Relaxed structures from a DFT study of interstitial F in amorphous InGaZnO4 of low density (5.53 g/cm³)

They can include metastable forms and reference structures, such as a clean host or a free molecule. Learned potentials proposed many of the starting structures, and made any amorphous part.

A periodic cell (FGa24In24O96Zn24, charge -1), relaxed in r2SCAN:
169
Lattice="13.1141 0 0 0 13.1141 0 0 0 13.1141" pbc="T T T"
Ga 7.489 3.559 0.043
O 5.613 3.244 0.103
Zn 6.418 7.373 0.109
O 11.904 0.624 0.419
O 7.773 1.798 0.649
In 9.561 6.349 0.551
Zn 0.459 10.279 0.569
O 11.692 10.659 0.591
O 1.85 2.383 0.701
O 11.428 5.561 0.7
Zn 1.819 4.338 0.808
O 3.839 8.073 0.811
O 6.412 9.266 0.855
O 6.062 12.376 0.852
In 7.593 11.01 1.022
O 3.771 4.879 1.06
Ga 4.645 9.791 1.055
O 8.213 4.776 1.207
O 2.194 12.442 1.274
Ga 4.281 6.526 1.681
Ga 2.542 1.066 1.782
In 10.78 9.171 1.816
O 9.704 0.457 1.905
O 6.114 6.532 1.885
O 4.41 1.278 1.963
O 9.242 10.488 2.083
Ga 11.532 0.718 2.221
Zn 4.606 3.317 2.175
O 12.491 7.7 2.185
O 9.37 7.573 2.302
O 1.272 9.815 2.28
Ga 8.305 1.546 2.422
Zn 12.323 5.699 2.429
O 4.191 10.825 2.534
O 0.87 4.62 2.627
Ga 2.381 11.231 2.669
O 11.718 2.463 2.857
In 5.393 12.671 2.86
Ga 7.609 4.578 2.989
In 7.341 7.764 3.104
O 6.911 11.236 3.206
O 1.665 1.343 3.342
Zn 0.464 2.798 3.335
O 8.864 3.102 3.28
O 3.26 6.633 3.258
O 6.074 3.729 3.362
Ga 0.155 8.877 3.414
O 7.043 0.822 3.531
O 12.305 12.808 3.489
Ga 2.294 5.114 3.715
O 11.701 9.854 3.743
O 3.399 3.705 3.804
O 5.46 8.457 3.8
Ga 10.562 3.418 3.893
Zn 9.889 6.631 3.93
Zn 8.745 10.924 3.88
O 11.212 5.168 3.992
O 8.051 5.968 4.064
O 1.998 11.641 4.391
Ga 4.394 7.248 4.586
O 8.02 9.156 4.601
Ga 11.55 11.508 4.552
In 6.035 10.183 4.761
In 0.881 0.233 4.935
O 0.423 8.144 5.074
In 4.949 3.742 5.225
O 9.841 11.81 5.158
Ga 6.683 1.043 5.308
O 4.938 11.921 5.273
O 4.921 1.638 5.435
O 0.201 2.22 5.376
O 1.628 5.507 5.376
O 5.208 5.876 5.468
O 10.469 3.283 5.746
O 10.371 7.293 5.678
O 3.328 8.154 5.763
Zn 3.091 11.662 5.933
Ga 1.737 7.249 5.997
O 12.655 12.008 5.967
O 7.217 2.631 6.128
Zn 1.234 3.744 6.224
Zn 8.897 8.51 6.18
Zn 12.034 8.146 6.343
In 11.07 5.344 6.415
O 7.304 12.825 6.457
Zn 3.524 1.332 6.741
O 2.08 0.101 6.84
O 5.951 9.765 6.82
In 11.954 2.16 6.947
O 2.822 3.13 6.99
In 8.886 2.945 7.218
O 12.682 4.18 7.226
In 9.19 12.253 7.162
Zn 4.256 8.91 7.281
In 5.899 6.071 7.401
O 7.687 7.372 7.394
O 5.211 4.069 7.522
O 11.895 9.543 7.54
O 8.899 10.007 7.538
In 5.645 11.922 7.501
O 10.084 1.301 7.606
O 3.564 10.706 7.6
Ga 12.551 11.234 7.608
Zn 6.014 2.272 7.732
O 9.437 4.881 7.699
O 11.906 6.704 7.843
O 1.485 7.192 7.774
O 4.965 0.714 8.162
O 10.935 11.85 8.341
Zn 0.354 5.643 8.358
O 4.644 7.387 8.515
In 7.145 9.303 8.487
O 12.601 1.153 8.62
Ga 8.643 6.25 8.579
In 3.437 3.761 8.889
Zn 10.407 9.974 8.859
O 0.764 11.464 8.862
O 7.539 2.633 8.996
In 1.4 0.481 9.104
Zn 2.68 7.573 9.142
Ga 2.561 10.89 9.111
O 7.006 5.611 9.221
O 6.409 11.1 9.284
O 8.626 12.861 9.303
O 1.709 4.872 9.477
Zn 11.57 7.655 9.479
In 10.813 0.435 9.592
O 2.875 1.918 9.713
O 9.639 7.173 9.78
O 2.262 9.347 10.046
Zn 4.515 0.569 10.14
Ga 6.808 4.013 10.118
O 3.027 12.338 10.072
Ga 7.962 1.25 10.227
O 6.831 8.277 10.244
Zn 5.475 6.898 10.328
O 11.783 9.412 10.316
O 4.999 3.964 10.391
O 9.096 9.838 10.526
Zn 7.859 11.5 10.544
F 12.781 6.582 10.681
Zn 0.447 9.969 10.742
O 3.039 6.897 10.912
O 6.362 0.85 11.019
Ga 8.523 8.103 10.954
O 0.644 0.95 11.142
O 9.602 1.468 11.091
Ga 1.828 5.507 11.2
O 11.275 12.332 11.32
O 7.959 3.864 11.47
In 2.271 2.039 11.786
O 2.834 4.053 11.837
In 10.653 10.281 11.944
O 5.437 6.147 12.072
In 2.8 8.563 12.131
O 0.904 11.428 12.107
O 3.814 0.663 12.167
Ga 12.854 12.872 12.192
Ga 4.588 4.523 12.283
Zn 2.863 12.035 12.309
O 8.688 11.699 12.414
O 8.17 7.23 12.478
O 0.754 8.729 12.453
O 3.748 10.348 12.643
In 9.839 0.333 12.837
O 1.058 5.759 12.833
In 12.588 7.125 12.917
O 10.725 8.204 12.883
In 5.689 1.06 13.048

A periodic cell (FGa24In24O96Zn24, charge -1), relaxed in HSE06:
169
Lattice="13.1141 0 0 0 13.1141 0 0 0 13.1141" pbc="T T T"
Ga 7.482 3.571 0.038
O 5.605 3.256 0.086
Zn 6.429 7.409 0.096
O 11.901 0.613 0.409
In 9.557 6.367 0.565
Zn 0.445 10.28 0.581
O 11.674 10.649 0.584
O 7.741 1.825 0.663
O 1.872 2.379 0.71
O 11.412 5.572 0.713
Zn 1.832 4.336 0.815
O 3.823 8.09 0.814
O 6.385 9.323 0.75
O 6.112 12.408 0.837
Ga 4.631 9.808 1.022
In 7.599 11.005 0.998
O 3.784 4.9 1.064
O 8.214 4.785 1.198
O 2.183 12.447 1.281
Ga 4.291 6.549 1.676
Ga 2.546 1.061 1.796
In 10.772 9.172 1.817
O 9.7 0.471 1.869
O 6.121 6.595 1.877
O 4.415 1.268 1.965
O 9.226 10.475 2.07
Ga 11.522 0.722 2.208
Zn 4.623 3.318 2.164
O 12.483 7.7 2.199
O 9.364 7.575 2.317
O 1.262 9.824 2.296
Ga 8.301 1.541 2.411
Zn 12.336 5.686 2.432
O 4.194 10.852 2.499
O 0.894 4.613 2.64
Ga 2.381 11.235 2.668
In 5.422 12.67 2.811
O 11.716 2.458 2.858
Ga 7.655 4.554 2.981
In 7.348 7.725 3.163
O 6.898 11.227 3.207
Zn 0.459 2.789 3.333
O 8.887 3.086 3.269
O 6.106 3.733 3.339
O 3.286 6.626 3.26
O 1.674 1.348 3.355
Ga 0.146 8.878 3.422
O 7.049 0.814 3.534
O 12.29 12.821 3.482
Ga 2.324 5.106 3.713
O 11.699 9.866 3.731
O 3.446 3.716 3.815
O 5.476 8.459 3.826
Ga 10.574 3.413 3.906
Zn 9.914 6.625 3.936
Zn 8.739 10.908 3.87
O 11.22 5.157 3.988
O 8.076 5.94 4.063
O 2.015 11.658 4.385
Ga 11.546 11.518 4.542
Ga 4.404 7.246 4.591
O 8.019 9.148 4.611
In 6.038 10.188 4.769
In 0.884 0.233 4.935
O 0.424 8.136 5.078
In 5.02 3.754 5.193
O 9.839 11.8 5.154
Ga 6.694 1.034 5.31
O 4.953 11.906 5.326
O 0.188 2.209 5.387
O 1.65 5.496 5.367
O 4.949 1.667 5.47
O 5.249 5.883 5.459
O 10.379 7.277 5.694
O 10.471 3.294 5.756
O 3.332 8.126 5.771
Zn 3.09 11.668 5.945
O 12.658 12.008 5.949
Ga 1.738 7.234 5.994
O 7.244 2.624 6.12
Zn 1.228 3.743 6.217
Zn 8.894 8.495 6.19
In 11.056 5.343 6.444
Zn 12.047 8.137 6.371
O 7.318 12.828 6.466
Zn 3.521 1.351 6.749
O 2.084 0.105 6.824
O 5.953 9.753 6.821
In 11.961 2.172 6.963
O 2.751 3.097 7.073
In 8.891 2.943 7.223
O 12.67 4.185 7.222
In 9.192 12.243 7.154
Zn 4.256 8.91 7.278
In 5.87 6.064 7.407
O 7.668 7.357 7.393
O 5.18 4.069 7.494
O 11.902 9.563 7.532
O 8.903 10 7.546
In 5.65 11.923 7.496
O 10.097 1.321 7.612
O 3.552 10.691 7.612
Ga 12.553 11.249 7.593
Zn 6.004 2.278 7.706
O 9.425 4.874 7.71
O 1.49 7.162 7.767
O 11.903 6.699 7.858
O 4.971 0.705 8.159
O 10.933 11.866 8.321
Zn 0.352 5.627 8.365
O 4.628 7.376 8.517
In 7.148 9.305 8.473
O 12.6 1.165 8.634
Ga 8.618 6.242 8.576
O 0.762 11.493 8.839
In 3.414 3.753 8.912
Zn 10.424 9.985 8.855
O 7.526 2.631 8.987
In 1.397 0.494 9.117
Ga 2.54 10.892 9.107
O 6.986 5.597 9.208
Zn 2.661 7.568 9.154
O 6.426 11.099 9.261
O 8.635 12.871 9.297
O 1.699 4.866 9.504
Zn 11.546 7.62 9.512
In 10.81 0.439 9.581
O 2.875 1.912 9.739
O 9.616 7.165 9.77
O 2.235 9.35 10.042
Zn 4.51 0.562 10.132
Ga 6.791 4.002 10.108
O 3.011 12.335 10.071
Ga 7.964 1.256 10.218
O 6.845 8.277 10.218
Zn 5.493 6.896 10.317
O 11.774 9.402 10.317
O 4.983 3.992 10.378
O 9.107 9.833 10.541
Zn 7.877 11.496 10.528
F 12.738 6.561 10.714
Zn 0.438 9.949 10.76
O 2.993 6.904 10.933
Ga 8.523 8.103 10.947
O 6.367 0.862 11.013
O 9.604 1.459 11.085
O 0.665 0.952 11.158
Ga 1.815 5.496 11.222
O 11.278 12.334 11.304
O 7.935 3.854 11.46
In 2.288 2.035 11.804
O 2.835 4.051 11.854
In 10.658 10.274 11.942
O 5.42 6.173 12.072
In 2.776 8.559 12.14
O 0.883 11.423 12.11
O 3.824 0.659 12.17
Ga 12.853 12.876 12.179
Ga 4.585 4.545 12.283
Zn 2.848 12.036 12.288
O 8.703 11.703 12.41
O 8.184 7.232 12.471
O 0.742 8.717 12.473
O 3.712 10.343 12.623
In 9.859 0.317 12.814
O 1.032 5.741 12.843
In 12.58 7.118 12.941
O 10.729 8.203 12.902
In 5.697 1.073 13.028
